Relaxed surfaces of TiTaN3 (R3c)

Miller indices refer to the conventional cell with roughly a = 5.2 Å, c = 14.2 Å. A slab's termination, or an adsorbate's site, needn't be the most stable one. Unless it was free, the lattice is the bulk crystal's, which may come from another functional.

A (01-12) slab (18 N, 6 Ta and 6 Ti atoms), relaxed in r2SCAN with the first 10 atoms held:
30
Lattice="5.1885 0 0 0 5.5936 0 0 0 24.8331" pbc="T T F"
N 1.797 1.712 11.245
N 0.797 4.509 11.245
Ta 0 2.505 11.62
Ta 2.594 5.301 11.62
N 4.196 0.965 12.423
N 3.586 3.762 12.423
Ti 2.594 2.27 13.244
Ti 0 5.067 13.244
N 1.789 0.226 13.588
N 0.805 3.023 13.588
N 3.386 1.25 7.427
N 4.397 4.047 7.427
Ta 4.915 2.209 7.991
Ta 2.868 5.006 7.991
N 1.04 0.638 8.542
N 1.555 3.434 8.542
Ti 2.378 1.935 9.382
Ti 0.216 4.732 9.382
N 4.327 2.511 9.784
N 3.456 5.308 9.784
N 3.384 2.249 14.998
N 4.398 5.046 14.998
Ta 2.458 0.021 15.496
Ta 0.136 2.818 15.496
N 1.033 1.299 16.271
N 1.561 4.096 16.271
Ti 2.834 2.534 16.836
Ti 4.949 5.331 16.836
N 3.445 0.701 17.219
N 4.337 3.498 17.219

A (10-14) slab (48 N, 16 Ta and 16 Ti atoms), relaxed in r2SCAN with the first 36 atoms held:
80
Lattice="7.6295 0 0 0 10.3769 0 0 0 26.0285" pbc="T T F"
N 7.376 1.789 11.087
N 3.561 3.4 11.087
N 7.376 6.977 11.087
N 3.561 8.588 11.087
Ta 1.55 2.594 11.401
Ta 5.365 2.594 11.401
Ta 1.55 7.783 11.401
Ta 5.365 7.783 11.401
Ti 3.142 0 11.8
Ti 6.957 0 11.8
Ti 3.142 5.188 11.8
Ti 6.957 5.188 11.8
N 4.911 0.797 12.15
N 1.096 4.392 12.15
N 4.911 5.985 12.15
N 1.096 9.58 12.15
N 2.191 1.602 13.014
N 6.006 3.586 13.014
N 2.191 6.791 13.014
N 6.006 8.775 13.014
N 7.09 0.805 13.869
N 3.275 4.383 13.869
N 7.09 5.994 13.869
N 3.275 9.571 13.869
Ta 1.264 0 14.183
Ta 5.078 0 14.183
Ta 1.264 5.188 14.183
Ta 5.078 5.188 14.183
Ti 2.856 2.594 14.583
Ti 6.671 2.594 14.583
Ti 2.856 7.783 14.583
Ti 6.671 7.783 14.583
N 4.624 1.797 14.933
N 0.81 3.391 14.933
N 4.624 6.986 14.933
N 0.81 8.579 14.933
N 6.64 3.568 7.574
N 2.826 6.809 7.574
N 7.507 0.594 8.171
N 3.692 9.783 8.171
N 3.886 4.381 8.27
N 0.071 5.996 8.27
Ta 5.838 4.956 8.538
Ta 2.024 5.421 8.538
Ta 5.588 0.06 8.73
Ta 1.773 10.316 8.73
Ti 7.296 2.51 8.879
Ti 3.481 7.867 8.879
Ti 3.401 2.876 9.167
N 1.513 3.242 9.18
N 5.328 7.135 9.18
Ti 7.215 7.501 9.167
N 5.143 1.76 9.363
N 1.328 8.617 9.363
N 6.3 4.152 10.229
N 2.486 6.225 10.229
N 2.388 0.926 10.256
N 6.202 9.451 10.256
N 1.875 1.046 15.746
N 5.791 4.237 15.723
N 1.977 6.14 15.723
N 5.689 9.331 15.746
N 3.056 3.461 16.608
N 6.871 6.916 16.608
Ta 4.775 2.341 16.832
Ta 0.96 8.036 16.832
N 6.718 2.009 16.855
N 2.903 8.368 16.855
Ta 0.964 2.728 17.075
Ta 4.779 7.649 17.075
Ti 2.656 5.152 17.225
Ti 6.47 5.225 17.225
Ti 2.35 0.244 17.507
Ti 6.165 10.133 17.507
N 4.305 0.781 17.713
N 0.49 9.595 17.713
N 0.767 4.594 17.76
N 4.582 5.783 17.76
N 1.643 1.61 18.421
N 5.458 8.767 18.421

A (01-15) slab (30 N, 10 Ta and 10 Ti atoms), relaxed in r2SCAN with the first 18 atoms held:
50
Lattice="5.1885 0 0 2.5942 8.8543 0 0 0 26.6044" pbc="T T F"
Ta 5.188 3.596 11.442
N 4.196 1.861 11.508
Ti 5.188 0.161 11.611
N 5.985 5.568 11.963
N 1.789 0.693 12.245
Ta 2.594 6.123 12.641
N 3.586 4.388 12.707
Ti 2.594 2.688 12.81
N 6.986 8.095 13.161
N 5.994 3.22 13.443
Ta 5.188 8.65 13.839
N 4.196 6.915 13.906
Ti 5.188 5.214 14.008
N 3.391 1.767 14.36
N 1.789 5.747 14.642
Ta 5.188 2.322 15.038
N 0.992 0.587 15.104
Ti 2.594 7.741 15.207
N 7.518 8.722 7.355
N 6.115 3.246 7.757
Ti 5.156 1.522 8.128
Ta 5.353 5.035 8.137
N 4.373 6.747 8.408
N 3.383 2.022 8.742
Ta 2.665 7.594 8.815
N 1.742 5.643 8.892
Ti 2.449 3.638 9.11
N 0.794 0.545 9.621
N 4.452 4.464 9.805
Ta 2.634 0.981 10.25
N 6.222 8.165 10.251
Ti 5.069 6.557 10.435
N 1.787 3.029 10.75
N 3.408 7.07 11.09
N 4.361 4.261 15.52
N 5.992 8.279 15.858
Ta 2.662 4.779 16.244
Ti 2.534 1.498 16.387
N 1.551 3.117 16.367
N 3.334 6.905 16.83
N 4.346 1.93 16.987
Ta 5.247 7.605 17.448
N 6.058 5.674 17.682
N 1.781 0.498 17.908
Ti 5.041 3.775 17.872
N 3.387 4.655 18.186
Ta 5.154 0.953 18.46
Ti 2.363 6.28 18.523
N 6.756 8.05 18.848
N 5.317 2.618 19.301
